Relaxed surfaces of ZrSn2O6 (P42/mnm)

Miller indices refer to the conventional cell with roughly a = 4.8 Å, c = 9.7 Å. A slab's termination, or an adsorbate's site, needn't be the most stable one. Unless it was free, the lattice is the bulk crystal's, which may come from another functional.

A (100) slab (36 O, 12 Sn and 6 Zr atoms), relaxed in r2SCAN:
54
Lattice="4.8033 0 0 0 9.6619 0 0 0 28.8936" pbc="T T F"
O 0.672 1.645 7.415
O 0.723 4.831 7.417
O 0.672 8.017 7.415
Zr 0.168 0 8.375
Sn 0.095 3.244 8.456
Sn 0.095 6.418 8.456
O 3.755 1.667 9.282
O 3.796 4.831 9.311
O 3.755 7.995 9.282
O 1.475 0 9.9
O 1.449 3.22 9.961
O 1.449 6.442 9.961
Sn 2.449 1.618 10.826
Sn 2.449 8.044 10.826
Zr 2.454 4.831 10.88
O 3.367 0 11.728
O 3.401 3.199 11.79
O 3.401 6.463 11.79
O 0.996 1.626 12.298
O 0.996 8.036 12.298
O 0.964 4.831 12.353
Zr 0.047 0 13.228
Sn 0.046 3.221 13.254
Sn 0.046 6.441 13.254
O 3.902 1.627 14.178
O 3.916 4.831 14.177
O 3.902 8.035 14.178
O 1.515 0 14.717
O 1.501 3.204 14.715
O 1.501 6.458 14.715
Sn 2.448 1.61 15.639
Sn 2.448 8.052 15.639
Zr 2.449 4.831 15.666
O 3.366 0 16.54
O 3.397 3.205 16.595
O 3.397 6.457 16.595
O 0.999 1.632 17.104
O 0.999 8.03 17.104
O 0.965 4.831 17.166
Zr 0.053 0 18.014
Sn 0.047 3.213 18.068
Sn 0.047 6.449 18.068
O 3.85 1.611 18.932
O 3.85 8.051 18.932
O 3.876 4.831 18.994
O 1.394 0 19.583
O 1.354 3.164 19.612
O 1.354 6.498 19.612
Sn 2.496 1.587 20.437
Sn 2.496 8.075 20.437
Zr 2.569 4.831 20.519
O 3.125 0 21.477
O 3.074 3.186 21.479
O 3.074 6.476 21.479

A (101) slab (36 O, 12 Sn and 6 Zr atoms), relaxed in r2SCAN:
54
Lattice="4.8033 0 0 0 10.79 0 0 0 26.7411" pbc="T T F"
O 1.755 2.038 7.408
O 0.647 7.433 7.408
O 3.675 4.194 7.526
O 3.53 9.589 7.526
Sn 2.526 0.35 7.956
Sn 4.679 5.745 7.956
Zr 2.416 3.268 8.888
Zr 4.789 8.663 8.888
O 1.396 5.089 9.035
O 1.005 10.484 9.035
O 3.532 1.492 9.254
O 3.673 6.887 9.254
O 1.011 2.579 10.387
O 1.39 7.974 10.387
O 3.415 4.319 10.538
O 3.79 9.714 10.538
Sn 0.038 0.733 10.58
Sn 2.364 6.128 10.58
O 1.463 0.061 11.827
O 0.939 5.456 11.827
Sn 0.01 3.616 11.901
Sn 2.392 9.011 11.901
O 3.903 1.779 12.075
O 3.302 7.174 12.075
O 1.447 2.997 13.279
O 0.954 8.392 13.279
Zr 2.402 1.119 13.371
Zr 0 6.514 13.371
O 3.849 4.635 13.463
O 3.356 10.03 13.463
O 0.9 0.458 14.667
O 1.501 5.853 14.667
Sn 2.412 4.016 14.84
Sn 4.793 9.411 14.84
O 3.341 2.177 14.914
O 3.864 7.572 14.914
Sn 4.766 1.505 16.162
O 1.014 3.313 16.203
Sn 2.439 6.9 16.162
O 1.388 8.708 16.203
O 3.413 5.054 16.354
O 3.792 10.449 16.354
O 1.271 0.745 17.487
O 1.13 6.14 17.487
O 3.798 2.543 17.706
O 3.407 7.938 17.706
Zr 0.014 4.364 17.853
Zr 2.388 9.759 17.853
Sn 2.278 1.887 18.785
Sn 0.124 7.282 18.785
O 1.274 3.439 19.215
O 1.128 8.834 19.215
O 3.048 0.199 19.333
O 4.157 5.594 19.333

A (210) slab (60 O, 20 Sn and 10 Zr atoms), relaxed in r2SCAN with the first 36 atoms held:
90
Lattice="9.6619 0 0 0 10.7404 0 0 0 26.3527" pbc="T T F"
Sn 1.609 1.074 11.144
Zr 4.831 1.074 11.144
Sn 8.053 1.074 11.144
O 1.629 3.031 11.796
O 8.033 3.031 11.796
O 4.831 3.06 11.806
O 3.202 7.94 12.027
O 6.46 7.94 12.027
O 0 7.93 12.056
Zr 0 4.296 12.218
Sn 3.222 4.296 12.218
Sn 6.44 4.296 12.218
O 0 0.662 12.38
O 3.202 0.652 12.408
O 6.46 0.652 12.408
O 4.831 5.532 12.63
O 1.629 5.561 12.639
O 8.033 5.561 12.639
Sn 1.609 7.518 13.292
Zr 4.831 7.518 13.292
Sn 8.053 7.518 13.292
O 1.629 9.476 13.944
O 8.033 9.476 13.944
O 4.831 9.504 13.954
O 0 3.634 14.204
O 3.202 3.644 14.175
O 6.46 3.644 14.175
Zr 0 0 14.366
Sn 3.222 0 14.366
Sn 6.44 0 14.366
O 0 7.106 14.528
O 3.202 7.097 14.557
O 6.46 7.097 14.557
O 4.831 1.236 14.778
O 1.629 1.265 14.787
O 8.033 1.265 14.787
O 1.655 1.019 7.289
O 4.831 0.99 7.341
O 8.007 1.019 7.289
O 3.201 5.814 7.776
O 6.461 5.814 7.776
Zr 0 1.915 7.9
Sn 3.237 2.061 7.942
Sn 6.425 2.061 7.942
O 0 6.015 7.919
O 1.631 3.385 8.198
O 4.831 3.378 8.24
O 8.031 3.385 8.198
Zr 4.831 5.414 8.767
Sn 1.619 5.325 8.878
Sn 8.043 5.325 8.878
O 1.706 7.46 9.545
O 4.831 7.519 9.502
O 7.956 7.46 9.545
O 0 1.422 9.873
O 3.2 1.436 9.891
O 6.462 1.436 9.891
Zr 0 8.366 10.086
Sn 3.234 8.588 10.139
Sn 6.427 8.588 10.139
O 0 5.018 10.29
O 3.169 4.988 10.299
O 6.493 4.988 10.299
O 1.612 9.858 10.37
O 4.831 9.854 10.4
O 8.05 9.858 10.37
Sn 1.659 3.219 15.466
Sn 8.003 3.219 15.466
Zr 4.831 3.139 15.644
O 1.834 5.24 16.082
O 7.828 5.24 16.082
Zr 0 6.018 16.34
O 0 9.991 16.314
O 3.147 10.02 16.297
O 6.515 10.02 16.297
O 4.831 5.292 16.377
Sn 3.255 6.558 16.457
Sn 6.407 6.558 16.457
O 3.188 2.785 16.684
O 6.474 2.785 16.684
O 0 3.7 16.676
O 1.59 7.477 17.187
O 8.072 7.477 17.187
O 4.831 7.706 17.177
Sn 1.577 9.497 17.619
Sn 8.085 9.497 17.619
Zr 4.831 9.696 17.753
O 0 9.548 18.839
O 3.18 9.629 18.807
O 6.482 9.629 18.807
